Relaxed point defects in Co28Al (I-43m)

Each is one defect in a periodic cell, named by the atoms that it adds and removes. Nearby atoms may have rearranged, and its site needn't be the most stable one. Unless it was free, the lattice is the bulk crystal's, which may come from another functional.

Mo in place of one Al atom (AlCo56Mo, net moment 100.9 μB), relaxed in r2SCAN:
58
Lattice="0 0 -8.5906 0 8.5906 0 8.5906 8.5906 -8.5906" pbc="T T T"
Co 7.801 9.38 -14.74
Co 8.232 11.677 -14.095
Co 6.725 13.669 -13.669
Co 7.378 7.378 -13.255
Co 7.378 9.803 -12.516
Co 5.078 10.456 -12.103
Co 6.725 12.103 -12.103
Co 5.504 8.232 -11.677
Co 8.232 14.095 -11.677
Co 5.885 5.885 -11.296
Co 7.801 7.801 -11.032
Co 3.512 5.078 -10.456
Co 5.078 12.103 -10.456
Co 7.017 10.165 -10.165
Co 3.926 7.378 -9.803
Co 4.665 9.803 -9.803
Co 7.378 12.516 -9.803
Co 6.149 7.801 -9.38
Co 2.441 9.38 -9.38
Co 7.801 14.74 -9.38
Co 3.087 3.087 -8.949
Co 5.504 5.504 -8.949
Co 3.087 5.504 -8.232
Co 5.504 11.677 -8.232
Co 0.79 6.149 -7.801
Co 2.441 7.801 -7.801
Co 6.149 9.38 -7.801
Co 7.801 11.032 -7.801
Co 1.213 3.926 -7.378
Co 4.665 7.378 -7.378
Co 3.926 9.803 -7.378
Co 7.378 13.255 -7.378
Co 1.574 1.574 -7.017
Co 7.017 7.017 -7.017
Co 3.512 3.512 -6.725
Co 5.078 5.078 -6.725
Co 0.79 7.801 -6.149
Co 2.705 5.885 -5.885
Co 5.885 11.296 -5.885
Co 0.358 5.504 -5.504
Co 3.087 8.232 -5.504
Co 5.504 8.949 -5.504
Co 1.866 3.512 -5.078
Co 5.078 6.725 -5.078
Co 3.512 10.456 -5.078
Co 1.213 1.213 -4.665
Al 4.295 4.295 -4.295
Co 1.213 7.378 -3.926
Co 1.866 5.078 -3.512
Co 3.512 6.725 -3.512
Co 0.358 3.087 -3.087
Co 3.087 8.949 -3.087
Co 2.705 2.705 -2.705
Co 0.79 0.79 -2.441
Co 1.574 7.017 -1.574
Co 1.213 4.665 -1.213
Co 0.79 2.441 -0.79
Mo 0 0 0

Nb in place of one Co atom (Al2Co55Nb, net moment 97.9 μB), relaxed in r2SCAN:
58
Lattice="0 0 -8.5906 0 8.5906 0 8.5906 8.5906 -8.5906" pbc="T T T"
Co 7.388 13.246 -15.973
Co 7.786 9.357 -14.737
Co 5.89 11.301 -14.471
Co 5.509 8.947 -14.097
Co 8.235 11.68 -14.093
Co 5.081 6.729 -13.668
Co 6.731 13.67 -13.668
Co 7.374 15.963 -13.236
Al 4.301 12.889 -12.883
Co 7.388 9.799 -12.527
Co 3.516 6.729 -12.103
Co 5.096 10.454 -12.087
Co 6.731 12.105 -12.103
Co 5.509 8.234 -11.675
Co 3.087 8.947 -11.676
Co 8.236 14.098 -11.674
Co 2.713 11.301 -11.294
Co 5.883 14.472 -11.301
Co 7.805 16.394 -11.025
Co 3.516 5.079 -10.453
Co 5.081 12.105 -10.453
Co 6.999 10.182 -10.186
Co 1.21 4.656 -9.795
Co 3.948 7.372 -9.81
Co 4.658 9.799 -9.796
Co 7.374 12.537 -9.81
Co 6.159 7.803 -9.379
Co 2.448 9.357 -9.399
Co 7.805 14.748 -9.379
Co 3.091 11.68 -8.949
Co 5.509 14.097 -8.948
Al 8.549 17.138 -8.635
Co 3.086 5.506 -8.235
Co 5.509 11.675 -8.235
Co 0.777 6.201 -7.816
Co 2.448 7.784 -7.825
Co 6.203 9.365 -7.817
Co 7.786 11.036 -7.825
Co 1.217 4.026 -7.375
Co 4.658 7.386 -7.383
Co 4.029 9.806 -7.375
Nb 1.594 10.182 -7
Co 6.999 15.587 -7
Co 3.536 12.125 -6.722
Co 5.097 13.685 -6.728
Co 0.769 7.784 -6.146
Co 2.713 5.888 -5.881
Co 0.359 5.507 -5.505
Co 3.091 8.233 -5.502
Co 1.872 3.534 -5.057
Co 3.536 10.461 -5.057
Co 1.217 1.216 -4.565
Co 1.21 7.387 -3.936
Co 1.865 5.095 -3.497
Co 0.359 3.086 -3.085
Co 0.777 9.366 -2.391
Co 1.593 6.997 -1.595
Co 0.769 2.446 -0.808

Nb in place of one Al atom (AlCo56Nb, net moment 100.5 μB), relaxed in r2SCAN:
58
Lattice="0 0 -8.5906 0 8.5906 0 8.5906 8.5906 -8.5906" pbc="T T T"
Co 7.798 9.383 -14.731
Co 8.231 11.678 -14.094
Co 6.725 13.668 -13.668
Co 7.379 7.379 -13.261
Co 7.379 9.802 -12.511
Co 5.078 10.456 -12.104
Co 6.725 12.104 -12.104
Co 5.503 8.231 -11.678
Co 8.231 14.094 -11.678
Co 5.885 5.885 -11.297
Co 7.798 7.798 -11.041
Co 3.513 5.078 -10.456
Co 5.078 12.104 -10.456
Co 7.005 10.177 -10.177
Co 3.92 7.379 -9.802
Co 4.671 9.802 -9.802
Co 7.379 12.511 -9.802
Co 6.14 7.798 -9.383
Co 2.45 9.383 -9.383
Co 7.798 14.731 -9.383
Co 3.087 3.087 -8.951
Co 5.503 5.503 -8.951
Co 3.087 5.503 -8.231
Co 5.503 11.678 -8.231
Co 0.793 6.14 -7.798
Co 2.45 7.798 -7.798
Co 6.14 9.383 -7.798
Co 7.798 11.041 -7.798
Co 1.212 3.92 -7.379
Co 4.671 7.379 -7.379
Co 3.92 9.802 -7.379
Co 7.379 13.261 -7.379
Co 1.586 1.586 -7.005
Co 7.005 7.005 -7.005
Co 3.513 3.513 -6.725
Co 5.078 5.078 -6.725
Co 0.793 7.798 -6.14
Co 2.706 5.885 -5.885
Co 5.885 11.297 -5.885
Co 0.36 5.503 -5.503
Co 3.087 8.231 -5.503
Co 5.503 8.951 -5.503
Co 1.866 3.513 -5.078
Co 5.078 6.725 -5.078
Co 3.513 10.456 -5.078
Co 1.212 1.212 -4.671
Al 4.295 4.295 -4.295
Co 1.212 7.379 -3.92
Co 1.866 5.078 -3.513
Co 3.513 6.725 -3.513
Co 0.36 3.087 -3.087
Co 3.087 8.951 -3.087
Co 2.706 2.706 -2.706
Co 0.793 0.793 -2.45
Co 1.586 7.005 -1.586
Co 1.212 4.671 -1.212
Co 0.793 2.45 -0.793
Nb 0 0 0
